Relaxed structures from a DFT study of AlCl3 adsorbed on fluorinated bixbyite Y2O3(111), with 3.1 bridging F per nm²

They can include metastable forms and reference structures, such as a clean host or a free molecule. Learned potentials proposed many of the starting structures, and made any amorphous part.

A slab (AlCl3F12O66Y48), relaxed in r2SCAN+rVV10 with the first 43 atoms held:
130
Lattice="14.9658 0 0 -7.4829 12.9608 0 0 0 30" pbc="T T F"
F 4.047 0.017 5.001
F 12.923 3.493 5
F 5.474 9.456 5.006
F 0.049 6.609 5.212
F -1.782 9.61 5.212
F 1.732 9.696 5.212
O 3.622 6.319 5.573
O -3.82 6.661 5.574
O 0.197 12.935 5.573
O 10.936 0.109 5.799
O 9.258 3.16 5.781
O 2.113 3.43 5.799
O 5.593 3.358 5.781
O 7.597 6.435 5.781
O 9.4 9.412 5.8
Y -1.974 5.538 6.064
Y 3.67 8.479 6.064
Y -1.698 11.896 6.064
Y 3.773 2.04 6.223
Y 7.346 2.067 6.154
Y 11.31 2.242 6.223
Y 9.499 5.325 6.154
Y 5.602 5.561 6.154
Y 7.366 8.671 6.223
Y 0 8.637 6.348
Y 1.764 5.469 6.401
Y -3.626 8.694 6.401
Y 1.86 11.75 6.401
Y 0.272 2.369 6.498
Y -5.563 11.536 6.499
Y 5.291 12.004 6.497
O 1.866 0.789 6.745
O 13.347 1.215 6.743
O 7.237 10.947 6.746
O 5.519 0.789 7.097
O 11.52 4.381 7.097
O -0.263 4.499 7.071
O 5.409 7.783 7.095
O 3.713 10.479 7.072
O -3.451 10.934 7.072
O -1.658 7.551 7.281
O 1.77 7.746 7.28
O -0.112 10.617 7.281
O 7.581 2.308 8.304
O 5.693 5.231 8.298
O 9.16 5.392 8.295
O 11.036 1.942 8.46
O 3.647 2.418 8.465
O 7.756 8.58 8.452
O 2.033 5.159 8.617
O -4.041 8.618 8.616
O 1.991 12.157 8.618
O 0.257 2.138 8.721
O -5.738 11.664 8.723
O 5.5 12.101 8.713
Y 2.118 0.928 9.091
Y 13.097 1.362 9.088
Y 7.233 10.653 9.093
Y 5.632 1.342 9.193
Y 10.991 4.206 9.186
Y 5.819 7.407 9.184
Y 0.007 4.325 9.299
Y 7.479 4.316 9.348
Y -3.73 10.775 9.312
Y 3.732 10.795 9.294
Y 9.324 7.3 9.443
Y 9.146 1.23 9.463
Y 3.962 4.433 9.459
Y 1.863 7.302 9.523
Y -2.118 7.676 9.502
Y 0.229 10.955 9.513
O -0.237 6.484 9.894
O 1.965 9.53 9.9
O -1.734 9.893 9.872
O 4.037 0.003 10.027
O 12.943 3.478 9.985
O 5.481 9.456 9.979
O 7.198 0.079 10.212
O 11.298 6.204 10.161
O 3.918 6.694 10.172
O 5.773 3.237 10.359
O 9.283 3.393 10.373
O 7.376 6.325 10.367
O 13.19 0.874 11.315
O 1.665 1.076 11.338
O 7.606 10.98 11.313
O 0.28 4.131 11.518
O 9.434 7.853 11.516
O 3.798 11.136 11.488
O 9.569 0.84 11.568
O 3.435 4.267 11.555
O -3.973 10.65 11.571
O 1.611 7.478 11.848
O -1.868 7.807 11.824
O 0.186 10.709 11.819
Y -0.232 6.252 12.133
Y -1.898 9.95 12.131
Y -1.754 3.163 12.194
Y 2.178 9.682 12.151
Y 5.624 9.852 12.184
Y -3.945 12.91 12.198
Y 7.469 12.948 12.248
Y 3.628 6.43 12.402
Y -3.779 6.586 12.404
Y 0.22 12.954 12.424
Y 11.352 0.142 12.543
Y 9.377 3.086 12.525
Y 5.459 3.337 12.508
Y 7.617 6.578 12.518
Y 1.961 3.1 12.558
Y 9.182 9.693 12.565
O 7.368 2.219 12.796
O -2.096 5.199 12.793
O 4.007 8.568 12.797
O 9.374 5.279 12.875
O 5.686 5.508 12.872
O 3.826 1.951 13.016
O 11.369 2.304 13.044
O 7.28 8.678 13.045
O -1.955 12.162 13.081
F -0.053 2.026 13.381
F 5.756 11.894 13.394
F -5.739 11.979 13.352
F 2.114 11.877 13.464
F 1.905 5.202 13.556
F -4.092 8.557 13.603
Al -1.83 11.921 14.803
Cl -1.278 9.784 14.924
Cl 7.358 0.095 15.439
Cl -3.655 12.296 15.794
